Relaxed structures: Pnna GeAsSe(001) on Pca21 HfO2(100)

1 cell of GeAsSe(001) on 2 of HfO2(100), with [100] along [001]; the film is strained by −1.1% and −1.6% in the plane and +1.4% along its normal. The learned potential PET-MAD placed the film on the substrate, for up to three pairs of terminations. DFT then relaxed up to 6 Å on each side of the interface, with the rest of the substrate held and the rest of the film rigid, and the same atoms of each slab alone.

The interface (16 As, 16 Ge, 28 Hf, 56 O and 16 Se atoms), relaxed in r2SCAN+rVV10:
132
Lattice="0 5.0371 0 -10.0294 0 0 0 0 56" pbc="T T F"
O -10.015 3.817 7.412
O -5 3.817 7.412
O -7.566 1.127 7.597
O -2.552 1.127 7.597
Hf -8.826 2.534 8.346
Hf -3.812 2.534 8.346
Hf -6.237 4.989 8.527
Hf -1.223 4.989 8.527
O -7.309 3.434 9.214
O -2.295 3.434 9.214
O -9.947 1.286 9.463
O -4.932 1.286 9.463
O -9.92 3.794 10.002
O -4.905 3.794 10.002
O -7.291 0.844 10.34
O -2.277 0.844 10.34
Hf -6.211 2.518 10.936
Hf -1.196 2.518 10.936
Hf -8.851 5.009 11.261
Hf -3.836 5.009 11.261
O -7.85 3.27 11.833
O -2.835 3.27 11.833
O -5.198 1.26 12.253
O -0.183 1.26 12.253
O -5.206 3.772 12.56
O -0.191 3.772 12.56
O -7.884 0.694 13.048
O -2.869 0.694 13.048
Hf -8.864 2.522 13.566
Hf -3.849 2.522 13.566
Hf -6.18 0.003 13.907
Hf -1.165 0.003 13.907
O -7.16 3.213 14.426
O -2.146 3.213 14.426
O -9.826 1.261 14.963
O -4.812 1.261 14.963
O -9.826 3.779 15.122
O -4.812 3.779 15.122
O -7.16 0.694 15.659
O -2.146 0.694 15.659
Hf -6.18 2.522 16.177
Hf -1.165 2.522 16.177
Hf -8.864 0.003 16.519
Hf -3.849 0.003 16.519
O -7.884 3.213 17.037
O -2.869 3.213 17.037
O -5.218 1.261 17.574
O -0.203 1.261 17.574
O -5.218 3.779 17.733
O -0.203 3.779 17.733
O -7.884 0.694 18.27
O -2.869 0.694 18.27
Hf -8.864 2.522 18.789
Hf -3.849 2.522 18.789
Hf -6.18 0.003 19.13
Hf -1.165 0.003 19.13
O -7.16 3.213 19.648
O -2.146 3.213 19.648
O -9.832 1.254 20.138
O -4.814 1.253 20.138
O -9.846 3.781 20.429
O -4.835 3.782 20.444
O -7.184 0.744 20.857
O -2.168 0.736 20.873
Hf -6.194 2.492 21.431
Hf -1.184 2.503 21.432
Hf -8.837 0.012 21.746
Hf -3.819 0.004 21.766
O -7.788 3.339 22.316
O -2.782 3.32 22.329
O -5.123 1.284 22.697
O -0.118 1.279 22.691
O -5.111 3.828 23.249
O -0.116 3.814 23.194
O -7.72 0.917 23.446
O -2.728 0.884 23.5
Hf -8.808 2.484 24.101
Hf -3.788 2.481 24.159
Hf -1.196 0.016 24.372
Hf -6.213 0.053 24.373
O -7.524 3.671 25.046
O -2.409 3.589 25.063
O -9.978 1.29 25.259
O -5.059 1.385 25.273
Se -2.211 0.888 27.205
Se -5.31 4.073 27.2
As -7.904 1.605 27.382
As -9.621 3.381 27.378
Ge -3.766 5.012 28.69
Ge -1.229 2.313 28.824
Ge -6.277 2.656 28.841
Ge -8.767 5.012 28.994
As -4.622 1.615 30.296
As -2.879 3.368 30.277
Se -0.301 0.898 30.491
Se -7.188 4.107 30.489
Se -7.197 1.617 33.174
Se -0.291 3.389 33.168
As -2.864 0.848 33.385
As -4.62 4.15 33.385
Ge -8.76 2.503 34.687
Ge -6.259 0.199 34.834
Ge -1.224 4.801 34.835
Ge -3.744 2.499 34.995
As -9.633 0.86 36.297
As -7.88 4.147 36.296
Se -5.299 1.58 36.506
Se -2.189 3.416 36.505
Se -2.18 0.893 39.185
Se -5.29 4.107 39.183
As -7.88 1.634 39.396
As -9.644 3.38 39.398
Ge -3.732 5.01 40.698
Ge -1.221 2.272 40.864
Ge -6.252 2.721 40.852
Ge -8.755 5.023 41
As -4.614 1.628 42.303
As -2.857 3.362 42.312
Se -0.284 0.862 42.527
Se -7.197 4.131 42.514
Se -7.172 1.61 45.197
Se -0.297 3.4 45.197
As -2.862 0.859 45.465
As -4.604 4.148 45.463
Ge -8.75 2.503 46.687
Ge -6.25 0.213 46.883
Ge -1.222 4.79 46.887
Ge -3.735 2.503 47.073
As -9.614 0.864 48.309
As -7.892 4.145 48.308
Se -5.294 1.581 48.569
Se -2.178 3.418 48.572

The strained slab of Pnna GeAsSe(001) alone (16 As, 16 Ge and 16 Se atoms), relaxed in r2SCAN+rVV10:
48
Lattice="0 5.0371 0 -10.0294 0 0 0 0 34.56" pbc="T T F"
Se -2.167 0.906 6.562
Se -5.31 4.102 6.564
As -7.896 1.626 6.823
As -9.61 3.385 6.823
Ge -3.738 5.023 8.049
Ge -1.228 2.292 8.243
Ge -6.249 2.717 8.245
Ge -8.752 5.024 8.444
As -4.598 1.625 9.668
As -2.878 3.383 9.668
Se -0.303 0.896 9.926
Se -7.173 4.113 9.927
Se -7.195 1.615 12.609
Se -0.289 3.387 12.603
As -2.861 0.846 12.819
As -4.618 4.148 12.819
Ge -8.757 2.501 14.122
Ge -6.257 0.197 14.269
Ge -1.222 4.799 14.269
Ge -3.741 2.497 14.43
As -9.63 0.858 15.732
As -7.877 4.145 15.73
Se -5.297 1.578 15.941
Se -2.186 3.414 15.94
Se -2.178 0.891 18.62
Se -5.287 4.105 18.618
As -7.878 1.632 18.83
As -9.642 3.378 18.832
Ge -3.73 5.008 20.132
Ge -1.218 2.269 20.299
Ge -6.249 2.719 20.287
Ge -8.753 5.021 20.435
As -4.612 1.626 21.738
As -2.854 3.36 21.746
Se -7.194 4.129 21.949
Se -0.281 0.86 21.961
Se -7.17 1.608 24.632
Se -0.294 3.398 24.631
As -2.859 0.857 24.9
As -4.602 4.146 24.897
Ge -8.748 2.501 26.122
Ge -6.248 0.211 26.318
Ge -1.219 4.788 26.321
Ge -3.732 2.501 26.508
As -9.612 0.862 27.744
As -7.89 4.143 27.742
Se -5.292 1.579 28.004
Se -2.176 3.416 28.007
